Relaxed structures from a DFT study of a vacancy of S beside a vacancy of S across the layer in free-standing monolayer 1T-HfS2

They can include metastable forms and reference structures, such as a clean host or a free molecule. Learned potentials proposed many of the starting structures, and made any amorphous part.

A slab (Hf36S70, charge +2), relaxed in r2SCAN+rVV10:
106
Lattice="21.7999 0 0 -10.8999 18.8793 0 0 0 19" pbc="T T F"
S 18.078 4.248 7.925
S 20.079 1.035 8.04
S 16.345 1.07 8.013
S 0.062 4.121 8.044
S -1.836 7.336 8.018
S 1.845 7.315 8.035
S 0.001 10.48 8.018
S 3.652 10.472 8.042
S -1.827 13.635 8.04
S 1.822 13.632 8.018
S 5.471 13.625 8.038
S -0.006 16.792 8.04
S 3.639 16.785 8.013
S 7.302 16.771 8.026
S 9.064 1.067 8.086
S 12.706 1.066 8.052
S 3.633 4.139 8.091
S 7.241 4.182 8.133
S 10.881 4.206 8.101
S 14.514 4.212 8.065
S 5.459 7.317 8.085
S 9.076 7.338 8.118
S 16.327 7.35 8.066
S 12.7 7.35 8.105
S -3.651 10.488 8.053
S 7.28 10.478 8.08
S 10.899 10.495 8.114
S 14.516 10.498 8.097
S -5.473 13.643 8.082
S 9.109 13.638 8.076
S 12.716 13.664 8.125
S -3.652 16.794 8.083
S 10.949 16.811 8.082
S 5.363 1.017 8.193
S -7.28 16.875 8.189
Hf 19.82 3.241 9.214
Hf 18.147 0.005 9.404
Hf -0.014 6.309 9.411
Hf 5.44 15.734 9.446
Hf 16.285 3.148 9.49
Hf 1.889 3.245 9.503
Hf 12.694 3.151 9.513
Hf -3.668 6.349 9.493
Hf 3.665 6.345 9.513
Hf 14.517 6.303 9.529
Hf -1.808 9.448 9.457
Hf 1.811 9.448 9.453
Hf 5.458 9.452 9.508
Hf 16.335 9.457 9.512
Hf -3.618 12.572 9.492
Hf 0.007 12.588 9.455
Hf 3.632 12.587 9.457
Hf 7.26 12.573 9.501
Hf 14.527 12.578 9.548
Hf -5.419 15.685 9.513
Hf -1.801 15.724 9.479
Hf 1.819 15.726 9.454
Hf 9.054 15.68 9.502
Hf 10.851 18.767 9.497
Hf -3.576 18.877 9.516
Hf 0.02 18.873 9.493
Hf 3.631 18.868 9.452
Hf 5.479 3.142 9.608
Hf 9.087 3.157 9.555
Hf 7.279 6.293 9.563
Hf 10.899 6.3 9.555
Hf 9.086 9.439 9.552
Hf 12.71 9.438 9.551
Hf 10.906 12.576 9.555
Hf -9.064 15.711 9.6
Hf -7.123 18.797 9.787
S 18.251 2.134 10.814
S -1.808 5.152 10.817
S 14.551 2.08 10.922
S 1.771 5.204 10.923
S 16.368 5.233 10.923
S -3.61 8.385 10.924
S 0.001 8.359 10.882
S 3.608 8.388 10.934
S -1.799 11.527 10.907
S 1.817 11.53 10.893
S 5.437 11.547 10.929
S -3.611 14.677 10.939
S 0.017 14.675 10.901
S 3.642 14.689 10.89
S 7.257 14.708 10.926
S -1.799 17.815 10.94
S 1.836 17.82 10.905
S 5.479 17.845 10.875
S 9.095 17.889 10.915
S 3.555 2.119 10.98
S 7.277 2.075 10.996
S 10.912 2.08 10.955
S 9.08 5.24 10.995
S 12.723 5.233 10.967
S 5.419 5.256 10.985
S 7.247 8.401 10.972
S 10.897 8.394 10.99
S 14.545 8.392 10.965
S -5.43 11.538 10.952
S 12.718 11.544 10.989
S 9.066 11.553 10.967
S -7.243 14.687 10.99
S 10.874 14.706 10.975
S -9.142 17.887 10.976
S -5.372 17.785 11.075

A slab (Hf36S70, charge +2, net moment 2 μB), relaxed in r2SCAN+rVV10:
106
Lattice="21.7999 0 0 -10.8999 18.8793 0 0 0 19" pbc="T T F"
S 18.041 4.268 7.921
S 12.708 1.074 8.046
S 16.343 1.079 8.006
S -1.845 7.333 8.008
S 1.834 7.32 8.032
S -3.659 10.484 8.047
S -0.004 10.48 8.003
S 3.654 10.475 8.031
S -1.825 13.629 8.027
S 1.822 13.632 8.001
S 5.472 13.624 8.03
S 0.001 16.792 8.027
S 3.639 16.79 8.001
S 7.294 16.778 8.029
S 9.082 1.072 8.065
S 20.105 1.067 8.093
S 0.049 4.078 8.099
S 3.66 4.181 8.059
S 7.245 4.186 8.124
S 10.879 4.21 8.094
S 14.5 4.22 8.07
S 5.472 7.331 8.069
S 9.076 7.339 8.118
S 12.696 7.355 8.105
S 16.313 7.359 8.07
S 7.285 10.479 8.07
S 10.9 10.498 8.117
S 14.51 10.501 8.094
S -5.471 13.626 8.065
S 9.105 13.623 8.066
S 12.715 13.66 8.122
S -3.639 16.785 8.064
S 10.925 16.765 8.054
S 5.394 1.008 8.174
S -7.259 16.851 8.173
Hf 19.741 3.286 9.235
Hf 18.108 0.011 9.414
Hf -0.037 6.34 9.416
Hf -1.816 9.458 9.448
Hf 1.811 9.458 9.435
Hf 0.011 12.589 9.444
Hf 3.628 12.59 9.446
Hf 1.82 15.723 9.442
Hf 5.431 15.73 9.432
Hf 3.618 18.87 9.446
Hf 12.685 3.156 9.517
Hf 16.247 3.156 9.504
Hf 1.951 3.374 9.503
Hf 14.506 6.31 9.538
Hf 3.69 6.389 9.502
Hf 18.107 6.378 9.505
Hf 5.465 9.465 9.501
Hf 16.326 9.463 9.517
Hf -3.609 12.564 9.484
Hf 7.252 12.562 9.499
Hf -5.39 15.649 9.495
Hf 9.028 15.638 9.499
Hf -1.788 15.717 9.463
Hf 10.769 18.651 9.495
Hf -3.531 18.87 9.495
Hf 0.032 18.87 9.483
Hf 5.51 3.137 9.587
Hf 9.099 3.156 9.553
Hf 7.287 6.297 9.567
Hf 10.898 6.304 9.557
Hf 9.09 9.437 9.553
Hf 12.707 9.438 9.556
Hf 10.907 12.568 9.565
Hf 14.533 12.568 9.553
Hf -9.045 15.686 9.585
Hf -7.026 18.742 9.766
S 18.222 2.139 10.827
S -1.824 5.176 10.827
S 3.514 2.082 10.909
S 14.535 2.075 10.935
S 16.356 5.241 10.936
S 1.793 5.26 10.945
S -3.612 8.401 10.936
S 0.003 8.367 10.879
S 3.613 8.404 10.934
S -1.792 11.525 10.906
S 1.818 11.529 10.882
S 5.432 11.548 10.93
S -3.596 14.668 10.931
S 0.021 14.672 10.895
S 3.641 14.688 10.881
S 7.245 14.696 10.931
S -1.783 17.807 10.93
S 1.839 17.816 10.905
S 5.472 17.841 10.876
S 9.059 17.846 10.941
S -9.131 17.946 10.903
S 7.275 2.068 10.995
S 10.909 2.073 10.954
S 5.424 5.249 10.971
S 9.079 5.236 10.998
S 12.716 5.234 10.973
S 7.246 8.402 10.97
S 10.895 8.394 10.999
S 14.542 8.398 10.973
S -5.424 11.543 10.954
S 12.721 11.546 10.997
S 9.063 11.551 10.969
S -7.238 14.693 10.994
S 10.883 14.706 10.968
S -5.324 17.759 11.079

A slab (Hf36S70, net moment 2 μB), relaxed in r2SCAN+rVV10:
106
Lattice="21.7999 0 0 -10.8999 18.8793 0 0 0 19" pbc="T T F"
S 18.103 4.234 7.939
S 20.066 1.037 8.043
S 16.347 1.064 8.014
S 0.052 4.132 8.045
S -1.83 7.337 8.018
S 1.837 7.324 8.034
S 0.001 10.483 8.025
S 3.646 10.478 8.045
S -1.822 13.634 8.046
S 1.821 13.632 8.026
S 5.465 13.628 8.043
S -0.002 16.788 8.046
S 3.639 16.784 8.022
S 7.293 16.774 8.03
S 9.069 1.06 8.068
S 12.71 1.061 8.052
S 3.624 4.139 8.071
S 7.241 4.181 8.11
S 10.885 4.2 8.076
S 14.522 4.207 8.06
S 5.455 7.32 8.063
S 9.075 7.336 8.093
S 12.706 7.347 8.082
S 16.335 7.346 8.06
S -3.646 10.488 8.053
S 7.276 10.482 8.061
S 10.9 10.497 8.091
S 14.522 10.498 8.075
S -5.465 13.641 8.066
S 9.104 13.641 8.06
S 12.717 13.663 8.106
S -3.645 16.789 8.073
S 10.944 16.819 8.067
S 5.374 1.019 8.164
S -7.277 16.863 8.161
Hf 19.841 3.23 9.258
Hf 18.145 0.005 9.425
Hf -0.015 6.31 9.43
Hf 7.321 0 9.508
Hf 16.295 3.146 9.493
Hf 9.088 3.155 9.536
Hf 12.699 3.151 9.505
Hf 1.882 3.253 9.501
Hf -3.66 6.342 9.495
Hf 3.662 6.343 9.502
Hf 7.271 6.294 9.54
Hf 10.896 6.301 9.53
Hf 14.519 6.301 9.516
Hf -1.809 9.447 9.466
Hf 1.815 9.445 9.465
Hf 9.083 9.439 9.528
Hf 12.708 9.439 9.528
Hf 5.457 9.453 9.501
Hf 16.337 9.453 9.505
Hf -3.618 12.573 9.494
Hf 0.009 12.586 9.472
Hf 3.633 12.587 9.472
Hf 7.259 12.574 9.499
Hf 10.901 12.581 9.536
Hf 14.528 12.578 9.533
Hf -5.422 15.685 9.506
Hf -1.802 15.725 9.485
Hf 1.821 15.725 9.471
Hf 5.445 15.732 9.461
Hf 9.055 15.682 9.499
Hf 10.84 18.769 9.499
Hf 0.019 18.873 9.494
Hf 3.63 18.87 9.463
Hf 5.475 3.141 9.579
Hf -9.066 15.714 9.574
Hf -7.127 18.798 9.747
S 18.24 2.129 10.84
S -1.808 5.165 10.843
S 10.907 2.085 10.948
S 14.547 2.087 10.933
S 1.773 5.205 10.934
S 16.361 5.237 10.928
S -3.618 8.385 10.934
S 0.001 8.364 10.895
S 3.612 8.385 10.941
S -5.437 11.538 10.946
S -1.806 11.528 10.925
S 1.817 11.529 10.909
S 5.44 11.544 10.94
S -3.618 14.679 10.94
S 0.011 14.679 10.919
S 3.642 14.689 10.908
S 7.261 14.706 10.937
S -1.804 17.819 10.941
S 1.831 17.826 10.924
S 5.475 17.844 10.891
S 9.095 17.887 10.93
S 3.552 2.112 10.964
S 7.271 2.083 10.988
S 9.078 5.242 10.977
S 12.719 5.238 10.955
S 5.425 5.254 10.972
S 7.251 8.398 10.958
S 10.895 8.394 10.974
S 14.539 8.393 10.954
S 9.07 11.548 10.955
S 12.715 11.543 10.975
S -7.252 14.687 10.984
S 10.879 14.701 10.968
S -9.137 17.891 10.961
S -5.386 17.792 11.061

A slab (Hf36S70), relaxed in r2SCAN+rVV10:
106
Lattice="21.7999 0 0 -10.8999 18.8793 0 0 0 19" pbc="T T F"
S 18.091 4.24 7.939
S 20.061 1.038 8.044
S 16.345 1.07 8.009
S 0.05 4.136 8.045
S -1.837 7.337 8.012
S 1.833 7.328 8.038
S -0.003 10.482 8.018
S 3.644 10.478 8.044
S -1.826 13.634 8.042
S 1.819 13.633 8.017
S 5.464 13.63 8.042
S -0.004 16.79 8.041
S 3.637 16.787 8.014
S 7.288 16.775 8.034
S 9.07 1.064 8.061
S 12.708 1.066 8.052
S 3.62 4.14 8.074
S 7.242 4.186 8.109
S 10.885 4.204 8.076
S 14.516 4.21 8.065
S 5.452 7.322 8.061
S 9.075 7.339 8.099
S 12.706 7.348 8.085
S 16.33 7.35 8.066
S -3.651 10.487 8.054
S 7.275 10.482 8.06
S 10.898 10.496 8.099
S 14.519 10.496 8.077
S -5.468 13.638 8.061
S 9.102 13.642 8.057
S 12.713 13.66 8.106
S -3.647 16.79 8.063
S 10.943 16.819 8.068
S 5.37 1.017 8.165
S -7.277 16.866 8.163
Hf 19.835 3.234 9.244
Hf 18.138 0.009 9.425
Hf -0.023 6.315 9.428
Hf 7.328 -0.001 9.503
Hf 16.288 3.148 9.496
Hf 9.088 3.154 9.536
Hf 12.697 3.151 9.508
Hf 1.879 3.257 9.503
Hf -3.665 6.347 9.498
Hf 3.664 6.347 9.501
Hf 7.277 6.291 9.542
Hf 10.898 6.298 9.536
Hf 14.52 6.301 9.522
Hf -1.812 9.448 9.466
Hf 1.809 9.447 9.46
Hf 9.087 9.438 9.534
Hf 12.711 9.439 9.535
Hf 5.458 9.453 9.5
Hf 16.336 9.454 9.51
Hf -3.619 12.572 9.491
Hf 0.005 12.588 9.465
Hf 3.629 12.589 9.464
Hf 7.259 12.573 9.498
Hf 10.908 12.579 9.539
Hf 14.529 12.579 9.535
Hf -5.418 15.679 9.502
Hf -1.803 15.725 9.478
Hf 1.818 15.728 9.463
Hf 5.44 15.735 9.456
Hf 9.053 15.679 9.496
Hf 10.838 18.768 9.497
Hf 0.019 18.874 9.49
Hf 3.629 18.871 9.462
Hf 5.479 3.137 9.574
Hf -9.06 15.711 9.57
Hf -7.118 18.792 9.755
S 18.246 2.129 10.834
S -1.805 5.16 10.836
S 10.908 2.081 10.946
S 14.546 2.082 10.937
S 1.775 5.208 10.931
S 16.364 5.236 10.937
S -3.614 8.387 10.94
S 0.004 8.366 10.894
S 3.615 8.384 10.94
S -5.432 11.539 10.947
S -1.802 11.53 10.925
S 1.819 11.53 10.901
S 5.442 11.543 10.937
S -3.613 14.676 10.935
S 0.012 14.678 10.915
S 3.642 14.687 10.899
S 7.265 14.704 10.937
S -1.8 17.817 10.934
S 1.832 17.822 10.922
S 5.474 17.839 10.889
S 9.096 17.885 10.925
S 3.556 2.109 10.956
S 7.272 2.077 10.989
S 9.079 5.239 10.984
S 12.72 5.235 10.958
S 5.429 5.251 10.964
S 7.252 8.396 10.955
S 10.897 8.393 10.982
S 14.542 8.392 10.959
S 9.072 11.548 10.954
S 12.719 11.544 10.983
S -7.247 14.69 10.988
S 10.883 14.699 10.961
S -9.133 17.89 10.954
S -5.375 17.787 11.061

A slab (Hf36S70, net moment 4 μB), relaxed in r2SCAN+rVV10:
106
Lattice="21.7999 0 0 -10.8999 18.8793 0 0 0 19" pbc="T T F"
S 18.047 4.265 7.926
S 12.711 1.069 8.042
S 16.34 1.073 8.013
S 3.659 4.182 8.047
S -1.843 7.338 8.013
S 1.832 7.324 8.025
S -3.654 10.483 8.042
S -0.003 10.482 8.017
S 3.65 10.478 8.031
S -1.821 13.627 8.03
S 1.822 13.632 8.016
S 5.467 13.625 8.031
S 0.005 16.788 8.03
S 3.638 16.787 8.017
S 7.29 16.777 8.026
S 9.083 1.067 8.06
S 20.103 1.067 8.097
S 0.043 4.083 8.097
S 7.248 4.184 8.104
S 10.881 4.206 8.081
S 14.505 4.217 8.058
S 5.469 7.333 8.059
S 9.076 7.337 8.093
S 12.698 7.353 8.092
S 16.317 7.356 8.058
S 7.282 10.48 8.061
S 10.9 10.497 8.094
S 14.515 10.5 8.081
S -5.467 13.626 8.061
S 9.101 13.623 8.06
S 12.717 13.657 8.105
S -3.634 16.782 8.065
S 10.924 16.768 8.05
S 5.4 1.009 8.154
S -7.258 16.845 8.155
Hf 19.744 3.284 9.254
Hf 18.107 0.005 9.427
Hf -0.033 6.341 9.426
Hf 9.099 3.156 9.542
Hf 12.686 3.156 9.512
Hf 16.25 3.156 9.505
Hf 1.95 3.375 9.497
Hf 7.28 6.301 9.549
Hf 10.894 6.304 9.54
Hf 14.504 6.31 9.528
Hf 3.687 6.386 9.499
Hf 18.109 6.375 9.505
Hf 9.086 9.438 9.537
Hf 12.704 9.44 9.54
Hf -1.817 9.457 9.458
Hf 1.816 9.455 9.45
Hf 5.464 9.463 9.5
Hf 16.327 9.462 9.513
Hf -3.61 12.564 9.489
Hf 0.012 12.586 9.46
Hf 3.631 12.587 9.463
Hf 7.253 12.562 9.5
Hf 10.901 12.571 9.55
Hf 14.533 12.568 9.543
Hf 9.03 15.64 9.5
Hf -5.392 15.651 9.496
Hf -1.788 15.716 9.473
Hf 1.823 15.722 9.46
Hf 5.436 15.725 9.45
Hf 10.767 18.65 9.501
Hf -3.533 18.87 9.495
Hf 0.031 18.87 9.488
Hf 3.618 18.87 9.458
Hf 5.509 3.142 9.572
Hf -9.05 15.684 9.573
Hf -7.027 18.742 9.745
S 18.217 2.137 10.845
S -1.825 5.18 10.844
S 3.513 2.08 10.901
S 14.534 2.079 10.94
S 16.35 5.244 10.935
S 1.793 5.258 10.949
S -3.616 8.399 10.94
S 0 8.369 10.895
S 3.616 8.403 10.939
S -1.798 11.526 10.92
S 1.817 11.528 10.906
S 5.435 11.546 10.939
S -3.6 14.67 10.943
S 0.019 14.673 10.909
S 3.641 14.688 10.906
S 7.247 14.693 10.94
S -1.788 17.809 10.942
S 1.836 17.82 10.919
S 5.469 17.841 10.895
S -9.127 17.944 10.902
S 7.276 2.074 10.986
S 10.906 2.077 10.958
S 5.426 5.248 10.973
S 9.079 5.239 10.983
S 12.712 5.237 10.971
S 7.249 8.4 10.968
S 10.895 8.394 10.984
S 14.537 8.398 10.971
S -5.429 11.543 10.959
S 9.066 11.548 10.968
S 12.719 11.544 10.983
S -7.241 14.688 10.988
S 10.885 14.702 10.974
S 9.058 17.844 10.951
S -5.33 17.762 11.074

A slab (Hf36S70, charge +1, net moment 1 μB), relaxed in r2SCAN+rVV10:
106
Lattice="21.7999 0 0 -10.8999 18.8793 0 0 0 19" pbc="T T F"
S 18.097 4.235 7.939
S 20.067 1.035 8.043
S 16.346 1.069 8.015
S 0.053 4.13 8.041
S -1.836 7.335 8.014
S 1.837 7.321 8.033
S -0.002 10.482 8.014
S 3.648 10.476 8.041
S -1.827 13.635 8.041
S 1.82 13.633 8.02
S 5.468 13.628 8.041
S -0.005 16.791 8.041
S 3.638 16.787 8.014
S 7.295 16.774 8.034
S 9.067 1.065 8.074
S 12.707 1.065 8.052
S 3.623 4.138 8.076
S 7.239 4.182 8.119
S 10.883 4.204 8.085
S 14.518 4.21 8.065
S 5.456 7.319 8.071
S 9.074 7.338 8.106
S 12.704 7.35 8.093
S 16.33 7.348 8.065
S -3.652 10.489 8.052
S 7.277 10.483 8.067
S 10.899 10.498 8.106
S 14.517 10.499 8.085
S -5.472 13.642 8.075
S 9.106 13.642 8.072
S 12.714 13.666 8.119
S -3.651 16.792 8.071
S 10.945 16.82 8.077
S 5.368 1.019 8.173
S -7.282 16.868 8.174
Hf 19.838 3.23 9.251
Hf 18.142 0.009 9.419
Hf -0.02 6.309 9.418
Hf 7.324 -0.001 9.508
Hf 16.291 3.149 9.494
Hf 9.088 3.157 9.542
Hf 12.698 3.152 9.509
Hf 1.883 3.251 9.501
Hf 3.662 6.343 9.501
Hf 7.276 6.291 9.55
Hf 10.898 6.3 9.54
Hf 14.519 6.301 9.524
Hf 18.136 6.343 9.494
Hf -1.811 9.446 9.459
Hf 1.811 9.446 9.453
Hf 9.086 9.438 9.539
Hf 12.71 9.438 9.541
Hf 5.458 9.452 9.501
Hf 16.336 9.453 9.51
Hf -3.62 12.572 9.492
Hf 0.006 12.587 9.46
Hf 3.631 12.588 9.461
Hf 7.26 12.573 9.501
Hf 10.906 12.579 9.55
Hf 14.527 12.577 9.543
Hf -5.42 15.683 9.508
Hf -1.802 15.724 9.478
Hf 1.819 15.727 9.46
Hf 5.441 15.735 9.453
Hf 9.054 15.683 9.502
Hf 10.842 18.77 9.504
Hf 0.02 18.875 9.491
Hf 3.63 18.871 9.459
Hf 5.477 3.137 9.59
Hf -9.062 15.714 9.591
Hf -7.126 18.798 9.761
S 18.244 2.128 10.834
S -1.804 5.162 10.834
S 10.909 2.081 10.948
S 14.549 2.082 10.932
S 1.773 5.206 10.923
S 16.366 5.235 10.928
S -3.612 8.385 10.932
S 0.003 8.361 10.885
S 3.611 8.383 10.935
S -5.431 11.538 10.949
S -1.801 11.527 10.913
S 1.818 11.529 10.895
S 5.438 11.544 10.93
S -3.614 14.677 10.936
S 0.013 14.676 10.91
S 3.642 14.687 10.895
S 7.262 14.707 10.935
S -1.801 17.817 10.936
S 1.833 17.822 10.913
S 5.477 17.843 10.885
S 9.094 17.887 10.925
S 3.55 2.114 10.97
S 7.272 2.077 10.993
S 9.079 5.24 10.984
S 12.721 5.235 10.96
S 5.423 5.254 10.97
S 7.249 8.398 10.96
S 10.896 8.393 10.984
S 14.543 8.391 10.96
S 9.068 11.549 10.961
S 12.718 11.543 10.984
S -7.246 14.69 10.993
S 10.878 14.702 10.971
S -9.138 17.894 10.971
S -5.379 17.79 11.061

A slab (Hf36S70, charge +1, net moment 3 μB), relaxed in r2SCAN+rVV10:
106
Lattice="21.7999 0 0 -10.8999 18.8793 0 0 0 19" pbc="T T F"
S 18.046 4.264 7.917
S 12.713 1.067 8.048
S 16.346 1.069 8.012
S 3.661 4.182 8.045
S -1.841 7.338 8.005
S 1.835 7.325 8.022
S -3.653 10.485 8.046
S 0 10.483 8.01
S 3.653 10.48 8.032
S -1.82 13.628 8.035
S 1.825 13.632 8.013
S 5.47 13.626 8.038
S 0.006 16.787 8.036
S 3.642 16.785 8.017
S 7.293 16.775 8.035
S 9.084 1.064 8.06
S 20.111 1.064 8.105
S 0.046 4.082 8.092
S 7.248 4.182 8.107
S 10.883 4.204 8.079
S 14.506 4.215 8.063
S 5.473 7.333 8.054
S 9.078 7.338 8.097
S 12.7 7.352 8.091
S 16.318 7.356 8.061
S 7.285 10.48 8.06
S 10.902 10.498 8.102
S 14.516 10.501 8.082
S -5.464 13.626 8.064
S 9.104 13.621 8.065
S 12.718 13.657 8.117
S -3.633 16.78 8.068
S 10.927 16.761 8.057
S 5.398 1.004 8.165
S -7.257 16.845 8.171
Hf 19.743 3.286 9.238
Hf 18.114 0.004 9.427
Hf -0.03 6.341 9.415
Hf 1.818 9.456 9.443
Hf 9.097 3.157 9.541
Hf 12.685 3.156 9.509
Hf 16.252 3.153 9.504
Hf 1.95 3.381 9.495
Hf 7.28 6.301 9.545
Hf 10.893 6.305 9.538
Hf 14.506 6.309 9.525
Hf 3.69 6.389 9.494
Hf 18.112 6.376 9.501
Hf 9.084 9.439 9.537
Hf 12.702 9.439 9.541
Hf -1.813 9.458 9.45
Hf 5.465 9.464 9.497
Hf 16.326 9.462 9.509
Hf -3.609 12.564 9.489
Hf 0.015 12.587 9.457
Hf 3.635 12.586 9.462
Hf 7.254 12.561 9.503
Hf 14.531 12.568 9.548
Hf 9.03 15.636 9.508
Hf -5.394 15.65 9.499
Hf -1.788 15.716 9.474
Hf 1.825 15.72 9.46
Hf 5.439 15.724 9.453
Hf 10.77 18.642 9.506
Hf -3.535 18.872 9.495
Hf 0.032 18.869 9.488
Hf 3.621 18.867 9.456
Hf 5.505 3.141 9.573
Hf 10.9 12.569 9.555
Hf -9.05 15.684 9.585
Hf -7.027 18.741 9.762
S 18.22 2.142 10.834
S -1.825 5.18 10.829
S 3.511 2.083 10.898
S 10.906 2.079 10.949
S 14.534 2.081 10.938
S 16.351 5.245 10.93
S 1.792 5.263 10.944
S -3.617 8.399 10.934
S 0.001 8.368 10.882
S 3.614 8.404 10.935
S -1.797 11.524 10.916
S 1.816 11.527 10.896
S 5.433 11.545 10.94
S -3.6 14.669 10.938
S 0.018 14.673 10.908
S 3.641 14.687 10.901
S 7.245 14.692 10.945
S -1.788 17.81 10.936
S 1.836 17.821 10.919
S 5.47 17.843 10.891
S -9.126 17.94 10.911
S 7.274 2.076 10.987
S 9.076 5.24 10.981
S 12.712 5.238 10.962
S 5.426 5.251 10.965
S 7.248 8.399 10.962
S 10.893 8.393 10.985
S 14.538 8.397 10.963
S -5.429 11.54 10.952
S 9.065 11.545 10.967
S 12.719 11.542 10.988
S -7.24 14.686 10.995
S 10.883 14.698 10.978
S 9.058 17.843 10.956
S -5.328 17.762 11.083

A slab (Hf36S70, charge +2), relaxed in HSE06:
106
Lattice="21.8967 0 0 -10.9484 18.9631 0 0 0 19" pbc="T T F"
S 18.15 4.268 7.923
S 20.164 1.036 8.047
S 16.419 1.073 8.026
S 0.056 4.141 8.033
S 1.849 7.349 8.024
S -1.849 7.37 8.014
S -0.001 10.53 8.016
S 3.667 10.523 8.039
S -1.837 13.696 8.045
S 1.83 13.694 8.023
S 5.498 13.691 8.048
S 7.337 16.848 8.044
S -0.004 16.865 8.045
S 3.658 16.86 8.025
S 9.106 1.068 8.084
S 12.764 1.069 8.059
S 3.645 4.153 8.077
S 7.274 4.199 8.123
S 10.931 4.225 8.101
S 14.578 4.231 8.071
S 5.481 7.352 8.075
S 9.117 7.374 8.116
S 12.757 7.386 8.11
S 16.396 7.385 8.069
S -3.671 10.537 8.057
S 7.313 10.531 8.084
S 10.948 10.547 8.124
S 14.578 10.548 8.107
S -5.499 13.704 8.092
S 9.15 13.704 8.092
S 12.771 13.728 8.141
S -3.67 16.865 8.088
S 10.999 16.888 8.097
S 5.384 1.012 8.192
S -7.313 16.949 8.202
Hf 19.902 3.259 9.202
Hf 18.229 0.008 9.418
Hf -0.016 6.335 9.399
Hf 1.819 9.489 9.443
Hf 9.126 3.171 9.546
Hf 12.749 3.166 9.513
Hf 16.354 3.163 9.493
Hf 1.889 3.252 9.489
Hf 7.308 6.321 9.549
Hf 14.579 6.332 9.531
Hf 3.677 6.368 9.495
Hf 18.21 6.38 9.488
Hf -1.817 9.49 9.45
Hf 5.48 9.493 9.499
Hf 16.405 9.5 9.514
Hf -3.634 12.628 9.495
Hf 0.007 12.644 9.455
Hf 3.648 12.643 9.458
Hf 7.292 12.631 9.509
Hf -5.442 15.752 9.52
Hf -1.809 15.794 9.479
Hf 1.827 15.796 9.458
Hf 5.466 15.804 9.458
Hf 9.097 15.755 9.517
Hf 10.904 18.859 9.503
Hf -3.59 18.961 9.513
Hf 0.02 18.957 9.492
Hf 3.647 18.952 9.458
Hf 5.499 3.154 9.589
Hf 10.944 6.329 9.55
Hf 9.124 9.481 9.551
Hf 12.764 9.481 9.555
Hf 10.953 12.634 9.566
Hf 14.59 12.634 9.557
Hf -9.105 15.784 9.61
Hf -7.15 18.877 9.795
S 18.334 2.153 10.811
S -1.816 5.175 10.802
S 10.956 2.091 10.948
S 14.612 2.092 10.923
S 1.776 5.224 10.904
S 16.441 5.259 10.919
S -3.626 8.422 10.918
S 0.001 8.392 10.867
S 3.622 8.42 10.917
S -1.806 11.576 10.902
S 1.824 11.576 10.885
S 5.459 11.594 10.925
S -3.626 14.742 10.939
S 0.015 14.739 10.899
S 3.656 14.752 10.892
S 7.29 14.773 10.934
S -1.809 17.895 10.935
S 1.842 17.901 10.905
S 5.502 17.927 10.882
S 9.138 17.974 10.923
S 3.571 2.134 10.967
S 7.304 2.088 10.981
S 5.438 5.277 10.963
S 9.115 5.264 10.982
S 12.775 5.258 10.963
S 7.275 8.434 10.96
S 10.942 8.43 10.986
S 14.609 8.429 10.965
S -5.453 11.588 10.953
S 9.104 11.601 10.97
S 12.774 11.594 10.993
S -7.274 14.752 10.996
S 10.923 14.773 10.985
S -9.181 17.968 10.981
S -5.391 17.864 11.077

A slab (Hf36S70, charge +2, net moment 2 μB), relaxed in HSE06:
106
Lattice="21.8967 0 0 -10.9484 18.9631 0 0 0 19" pbc="T T F"
S 18.115 4.29 7.923
S 12.765 1.079 8.048
S 16.417 1.084 8.011
S -1.854 7.365 8.01
S 1.841 7.352 8.034
S -0.005 10.526 8.005
S 3.67 10.521 8.033
S -1.833 13.688 8.03
S 1.831 13.692 8.005
S 5.497 13.685 8.035
S 0.003 16.866 8.029
S 3.656 16.865 8.006
S 7.328 16.853 8.038
S 9.124 1.076 8.066
S 20.2 1.074 8.109
S 0.044 4.095 8.106
S 3.678 4.203 8.054
S 7.277 4.204 8.124
S 10.925 4.228 8.096
S 14.563 4.239 8.074
S 5.497 7.364 8.07
S 9.116 7.372 8.122
S 12.752 7.387 8.11
S 16.383 7.393 8.074
S -3.676 10.53 8.05
S 7.318 10.525 8.075
S 10.948 10.545 8.124
S 14.574 10.549 8.099
S -5.495 13.684 8.07
S 9.145 13.682 8.075
S 12.771 13.721 8.13
S 10.972 16.836 8.06
S -3.655 16.858 8.067
S 5.421 1.008 8.175
S -7.288 16.923 8.179
Hf 19.821 3.306 9.236
Hf 18.188 0.011 9.418
Hf -0.039 6.367 9.416
Hf -1.825 9.499 9.446
Hf 1.818 9.5 9.432
Hf 0.01 12.644 9.442
Hf 3.644 12.646 9.445
Hf 1.829 15.793 9.442
Hf 5.455 15.8 9.434
Hf 3.635 18.955 9.446
Hf 12.74 3.17 9.515
Hf 16.315 3.171 9.504
Hf 1.963 3.396 9.497
Hf 14.568 6.338 9.54
Hf 3.706 6.418 9.498
Hf 18.184 6.409 9.502
Hf 5.489 9.507 9.498
Hf 16.398 9.506 9.517
Hf -3.625 12.619 9.484
Hf 7.284 12.616 9.501
Hf -5.412 15.715 9.498
Hf 9.068 15.705 9.504
Hf -1.795 15.786 9.46
Hf 10.813 18.725 9.502
Hf -3.542 18.952 9.495
Hf 0.033 18.954 9.481
Hf 5.535 3.149 9.581
Hf 9.139 3.169 9.551
Hf 7.319 6.324 9.565
Hf 10.945 6.33 9.556
Hf 9.13 9.478 9.555
Hf 12.763 9.48 9.558
Hf 10.955 12.624 9.57
Hf 14.598 12.625 9.556
Hf -9.084 15.756 9.588
Hf -7.049 18.819 9.765
S 18.299 2.151 10.824
S -1.837 5.201 10.823
S 3.524 2.087 10.893
S 10.956 2.081 10.949
S 14.598 2.084 10.932
S 1.802 5.286 10.94
S 16.427 5.265 10.933
S -3.629 8.439 10.932
S 0.003 8.403 10.873
S 3.629 8.441 10.926
S -1.8 11.576 10.901
S 1.826 11.58 10.876
S 5.455 11.599 10.925
S -3.609 14.732 10.927
S 0.021 14.737 10.889
S 3.657 14.753 10.877
S 7.276 14.76 10.93
S -1.79 17.885 10.925
S 1.848 17.895 10.901
S 5.496 17.92 10.874
S 9.096 17.92 10.945
S -9.168 18.029 10.897
S 7.306 2.077 10.988
S 5.446 5.27 10.962
S 9.118 5.258 10.992
S 12.77 5.257 10.97
S 7.276 8.438 10.965
S 10.942 8.431 10.995
S 14.606 8.435 10.971
S -5.447 11.594 10.951
S 9.103 11.602 10.967
S 12.778 11.597 10.996
S -7.268 14.758 10.993
S 10.932 14.771 10.969
S -5.342 17.834 11.077
